Relaxed structures: Im-3m Cs(110) on Fd-3m YPt2(110)

3 cells of Cs(110) on 2 of YPt2(110), with [1-1-1] along [1-10]; the film is strained by +1.2% and +1.2% in the plane and −0.7% along its normal. The learned potential PET-MAD placed the film on the substrate, for up to three pairs of terminations. DFT then relaxed up to 6 Å on each side of the interface, with the rest of the substrate held and the rest of the film rigid, and the same atoms of each slab alone.

The interface (Cs9Pt40Y20), relaxed in r2SCAN+rVV10:
69
Lattice="5.3971 0 0 0 15.2653 0 0 0 38.4" pbc="T T F"
Y 2.7 3.676 7.701
Y 0.004 5.869 7.699
Y 2.7 11.309 7.701
Y 0.004 13.501 7.699
Pt 4.052 0.95 8.031
Pt 1.351 0.961 8.03
Pt 1.351 8.593 8.03
Pt 4.052 8.582 8.031
Pt 5.393 3.143 8.638
Pt 2.696 6.404 8.642
Pt 5.393 10.775 8.638
Pt 2.696 14.036 8.642
Pt 1.355 4.763 10.32
Pt 4.054 4.778 10.318
Pt 1.355 12.396 10.32
Pt 4.054 12.411 10.318
Y 0.008 0.009 10.412
Y 2.706 1.896 10.413
Y 0.008 7.641 10.412
Y 2.706 9.529 10.413
Pt 5.395 2.851 11.592
Pt 2.699 6.691 11.592
Pt 5.395 10.484 11.592
Pt 2.699 14.323 11.592
Pt 1.349 0.954 12.96
Pt 4.048 0.954 12.96
Y 2.699 3.816 12.96
Y 0 5.724 12.96
Pt 1.349 8.587 12.96
Pt 4.048 8.587 12.96
Y 2.699 11.449 12.96
Y 0 13.357 12.96
Pt 0 2.862 14.31
Pt 2.699 6.679 14.31
Pt 0 10.495 14.31
Pt 2.699 14.311 14.31
Y 2.694 1.911 15.634
Y 5.391 7.631 15.638
Y 2.692 9.555 15.634
Pt 1.335 4.786 15.676
Pt 4.031 4.764 15.68
Pt 1.333 12.407 15.694
Pt 4.036 12.388 15.691
Y 5.392 15.188 15.704
Pt 0.003 2.79 16.956
Pt 2.694 6.773 16.955
Pt 5.394 10.396 16.961
Pt 2.695 14.399 16.97
Pt 1.363 0.986 18.363
Pt 4.067 0.965 18.356
Y 2.707 3.716 18.395
Y 0.006 5.805 18.355
Pt 1.365 8.598 18.372
Pt 4.056 8.573 18.37
Y 2.705 11.37 18.356
Y 0.009 13.542 18.66
Pt 2.704 6.295 19.549
Pt 0.014 3.255 19.558
Pt 5.393 10.851 19.572
Pt 2.706 13.992 19.578
Cs 2.796 1.651 21.686
Cs 0.015 7.58 21.674
Cs 2.584 11.663 22.163
Cs 1.525 4.318 26.208
Cs 3.324 9.406 26.208
Cs 5.123 14.495 26.208
Cs 3.325 1.772 30.525
Cs 5.124 6.861 30.525
Cs 1.526 11.949 30.525

The strained slab of Im-3m Cs(110) alone (Cs9), relaxed in r2SCAN+rVV10:
9
Lattice="5.3971 0 0 0 15.2653 0 0 0 22.4" pbc="T T F"
Cs 3.211 1.818 6.878
Cs 5.018 6.916 6.859
Cs 1.469 11.994 6.874
Cs 1.409 4.36 11.224
Cs 3.208 9.449 11.224
Cs 5.007 14.537 11.224
Cs 3.209 1.815 15.541
Cs 5.008 6.903 15.541
Cs 1.41 11.992 15.541

The interface (Cs9Pt40Y20), relaxed in r2SCAN+rVV10:
69
Lattice="5.3971 0 0 0 15.2653 0 0 0 38.4" pbc="T T F"
Pt 2.7 7.082 7.265
Pt 2.7 14.715 7.265
Y 2.7 1.998 8.303
Y 0.003 7.428 8.255
Y 2.7 9.631 8.303
Y 0.003 15.06 8.255
Pt 1.338 4.702 8.676
Pt 4.061 4.707 8.677
Pt 1.338 12.335 8.676
Pt 4.061 12.34 8.677
Pt 5.395 2.526 9.375
Pt 5.395 10.158 9.375
Pt 2.697 6.668 9.827
Pt 2.697 14.301 9.827
Pt 1.348 0.966 11.109
Pt 4.051 0.961 11.112
Y 2.702 3.785 11.114
Y 0.003 5.72 11.136
Pt 1.348 8.598 11.109
Pt 4.051 8.593 11.112
Y 2.702 11.418 11.114
Y 0.003 13.352 11.136
Pt 0.001 2.923 12.326
Pt 0.001 10.556 12.326
Pt 2.697 6.707 12.466
Pt 2.697 14.34 12.466
Y 0 0 13.75
Y 2.699 1.908 13.75
Pt 1.349 4.77 13.75
Pt 4.048 4.77 13.75
Y 0 7.633 13.75
Y 2.699 9.541 13.75
Pt 1.349 12.403 13.75
Pt 4.048 12.403 13.75
Pt 2.692 6.671 15.103
Pt 2.684 14.324 15.101
Pt 5.388 2.919 15.187
Pt 5.389 10.546 15.169
Pt 4.136 0.886 16.418
Pt 1.433 1.027 16.426
Y 2.721 3.786 16.409
Y 0.018 5.726 16.368
Pt 4.115 8.532 16.4
Pt 1.408 8.63 16.396
Y 2.713 11.445 16.371
Y 0.017 13.354 16.353
Pt 2.691 6.679 17.751
Pt 2.687 14.316 17.752
Pt 5.386 2.554 18.144
Pt 0.002 10.204 18.095
Pt 1.358 4.697 18.882
Pt 4.069 4.731 18.898
Pt 1.351 12.341 18.889
Pt 4.06 12.357 18.882
Y 2.712 9.562 19.014
Y 0.017 7.466 19.134
Y 0.007 15.063 19.102
Y 2.707 1.946 19.16
Pt 2.738 7.158 20.335
Pt 2.698 14.696 20.35
Cs 5.368 10.958 21.901
Cs 0.281 4.914 22.107
Cs 5.308 0.223 22.882
Cs 3.444 2.897 26.78
Cs 5.243 7.985 26.78
Cs 1.645 13.073 26.78
Cs 5.244 0.351 31.097
Cs 1.646 5.439 31.097
Cs 3.445 10.528 31.097

The interface (Cs9Pt40Y20), relaxed in r2SCAN+rVV10:
69
Lattice="5.3971 0 0 0 15.2653 0 0 0 38.4" pbc="T T F"
Pt 5.391 2.519 7.466
Pt 2.693 7.035 7.472
Pt 5.391 10.152 7.466
Pt 2.693 14.668 7.472
Y 2.693 2.052 8.389
Y 5.394 7.498 8.395
Y 2.693 9.685 8.389
Y 5.394 15.131 8.395
Pt 1.345 4.776 8.735
Pt 4.043 4.769 8.735
Pt 1.345 12.409 8.735
Pt 4.043 12.401 8.735
Pt 0.001 2.881 10.047
Pt 0.001 10.514 10.047
Pt 2.699 6.658 10.051
Pt 2.699 14.291 10.051
Pt 1.353 0.957 11.347
Pt 4.052 0.952 11.349
Y 2.7 3.793 11.331
Y 0 5.747 11.332
Pt 1.353 8.589 11.347
Pt 4.052 8.584 11.349
Y 2.7 11.426 11.331
Y 0 13.379 11.332
Pt 0 2.862 12.681
Pt 2.699 6.679 12.681
Pt 0 10.495 12.681
Pt 2.699 14.311 12.681
Y 0 0 14.031
Y 2.699 1.908 14.031
Pt 1.349 4.77 14.031
Pt 4.048 4.77 14.031
Y 0 7.633 14.031
Y 2.699 9.541 14.031
Pt 1.349 12.403 14.031
Pt 4.048 12.403 14.031
Pt 5.391 2.876 15.407
Pt 2.693 6.668 15.403
Pt 5.39 10.531 15.421
Pt 2.69 14.273 15.425
Y 2.713 3.837 16.579
Y 0.014 5.71 16.58
Y 2.715 11.475 16.603
Y 0.017 13.327 16.6
Pt 4.111 0.888 16.663
Pt 1.417 0.998 16.668
Pt 1.402 8.643 16.666
Pt 4.103 8.551 16.669
Pt 5.386 2.637 18.263
Pt 2.688 6.895 18.269
Pt 5.391 10.269 18.316
Pt 2.695 14.555 18.331
Pt 1.347 4.755 19.025
Pt 4.064 4.776 19.027
Pt 1.363 12.396 19.105
Pt 4.062 12.419 19.105
Y 2.705 2.061 19.235
Y 0.003 7.497 19.216
Y 2.703 9.64 19.199
Y 0.009 15.172 19.194
Cs 2.675 5.523 22.101
Cs 5.378 10.74 22.144
Cs 2.725 14.026 22.118
Cs 3.594 2.224 26.592
Cs 5.393 7.312 26.592
Cs 1.794 12.401 26.592
Cs 1.796 4.767 30.91
Cs 3.595 9.855 30.91
Cs 5.394 14.944 30.91
